Relaxed crystal structures

La2CoO4 (I4/mmm), relaxed in r2SCAN+U:
{"group": "I4/mmm", "cell": {"a": 3.885, "c": 12.711}, "sites": [["La", "4e", 0, 0, 0.3623], ["Co", "2a", 0, 0, 0], ["O", "4c", 0, 0.5, 0], ["O", "4e", 0, 0, 0.1811]]}

CoV3O6 (P1), relaxed in r2SCAN+U:
{"group": "P1", "cell": {"a": 5.451, "b": 5.407, "c": 5.456, "alpha": 54.32, "beta": 55.37, "gamma": 55.91}, "sites": [["Co", "1a", 0.354, 0.358, 0.349], ["V", "1a", 0.6428, 0.6438, 0.6424], ["V", "1a", 0.1552, 0.1458, 0.1357], ["V", "1a", 0.8447, 0.8446, 0.842], ["O", "1a", 0.5679, 0.9031, 0.2374], ["O", "1a", 0.2398, 0.5522, 0.9326], ["O", "1a", 0.9253, 0.2221, 0.5602], ["O", "1a", 0.4368, 0.0371, 0.7628], ["O", "1a", 0.7612, 0.444, 0.023], ["O", "1a", 0.0305, 0.7601, 0.437]]}

MgCo2O3 (P-3m1), relaxed in r2SCAN+U:
{"group": "P-3m1", "cell": {"a": 3.013, "c": 7.318}, "sites": [["Mg", "1a", 0, 0, 0], ["Co", "2d", "1/3", "2/3", 0.6681], ["O", "2d", "1/3", "2/3", 0.1612], ["O", "1b", 0, 0, 0.5]]}

ZnCo3O4 (Pm), relaxed in r2SCAN+U:
{"group": "Pm", "cell": {"a": 5.632, "b": 3.24, "c": 5.227, "beta": 90.01}, "sites": [["Co", "1a", 0.3333, 0, 0], ["Co", "1a", 0.6672, 0, 0.4997], ["Co", "1b", 0.8334, 0.5, -0.001], ["Zn", "1b", 0.1667, 0.5, 0.5], ["O", "1a", 0.3323, 0, 0.3813], ["O", "1a", 0.6667, 0, 0.8804], ["O", "1b", 0.8355, 0.5, 0.3808], ["O", "1b", 0.1671, 0.5, 0.8782]]}
